Relaxed surfaces of LiSbGe3Te5 (Cm)

Miller indices refer to the conventional cell with roughly a = 14.2 Å, b = 4.2 Å, c = 10.7 Å, beta = 120.3°. A slab's termination, or an adsorbate's site, needn't be the most stable one. Unless it was free, the lattice is the bulk crystal's, which may come from another functional.

A (001) slab (6 Ge, 2 Li, 2 Sb and 10 Te atoms), relaxed in r2SCAN with the first 9 atoms held:
20
Lattice="4.2393 0 0 -2.1197 7.3432 0 0 0 31.4841" pbc="T T F"
Ge 2.12 0.754 12.601
Te 0 2.373 13.576
Ge 2.12 4.852 14.288
Te 0 6.399 15.287
Ge 0 1.256 16.197
Te 2.12 2.982 17.099
Li 0 5.26 17.908
Te 2.12 6.986 18.967
Sb 2.12 1.766 19.754
Ge 2.122 3.318 7.23
Te 0.003 5.003 7.893
Li 2.12 7.251 9.124
Te 2.121 1.771 9.548
Sb 0.001 3.809 10.785
Te 2.119 5.764 11.528
Te 0 3.777 20.564
Ge 2.117 6.075 21.83
Te 2.116 0.407 22.517
Ge -0.004 2.966 23.253
Te 2.115 4.552 24.148

A (001) slab (6 Ge, 2 Li, 2 Sb and 10 Te atoms), relaxed in r2SCAN with the first 10 atoms held:
20
Lattice="4.2393 0 0 -2.1197 7.3432 0 0 0 31.683" pbc="T T F"
Te 2.12 1.775 11.819
Sb 0 3.9 12.607
Te 2.12 5.854 13.576
Ge 2.12 0.754 14.51
Te 0 2.373 15.486
Ge 2.12 4.852 16.197
Te 0 6.399 17.196
Ge 0 1.256 18.107
Te 2.12 2.982 19.008
Li 0 5.26 19.818
Ge -0.001 6.359 7.313
Te -0.001 0.608 8.085
Ge 2.121 2.903 9.203
Te 0.001 4.739 9.621
Li 2.121 7.326 10.898
Te 2.12 6.978 20.566
Sb 2.118 1.88 21.85
Te -0.001 3.703 22.621
Ge 2.115 6.112 23.182
Te 2.114 0.216 24.267

A (101) slab (12 Ge, 4 Li, 4 Sb and 20 Te atoms), relaxed in r2SCAN with the first 20 atoms held:
40
Lattice="4.2393 0 0 0 21.8609 0 0 0 23.7867" pbc="T T F"
Te 0 12.952 10.182
Te 0 21.698 10.23
Te 0 4.254 10.271
Te 0 8.579 10.293
Te 0 17.258 10.32
Ge 2.12 6.199 10.376
Ge 2.12 14.83 10.399
Sb 2.12 19.438 10.393
Li 2.12 1.846 10.478
Ge 2.12 10.4 10.562
Te 2.12 6.268 13.225
Te 2.12 1.896 13.336
Te 2.12 15.015 13.272
Te 2.12 19.432 13.314
Ge 0 8.146 13.442
Te 2.12 10.575 13.363
Sb 0 12.755 13.435
Ge 0 21.377 13.419
Li 0 17.023 13.521
Ge 0 3.717 13.604
Sb 0 4.026 7.436
Ge 0 12.483 7.421
Te 2.12 19.553 7.393
Te 2.12 1.995 7.462
Li 0 8.314 7.514
Te 2.12 10.7 7.453
Te 2.12 15.134 7.504
Ge 0 21.41 7.505
Te 2.12 6.442 7.598
Ge 0 16.945 7.564
Ge 2.12 1.531 16.095
Ge 2.12 14.801 16.075
Ge 2.12 18.985 16.104
Sb 2.12 6.176 16.161
Li 2.12 10.357 16.16
Te 0 21.57 16.232
Te 0 3.993 16.314
Te 0 8.413 16.345
Te 0 17.233 16.343
Te 0 12.907 16.377
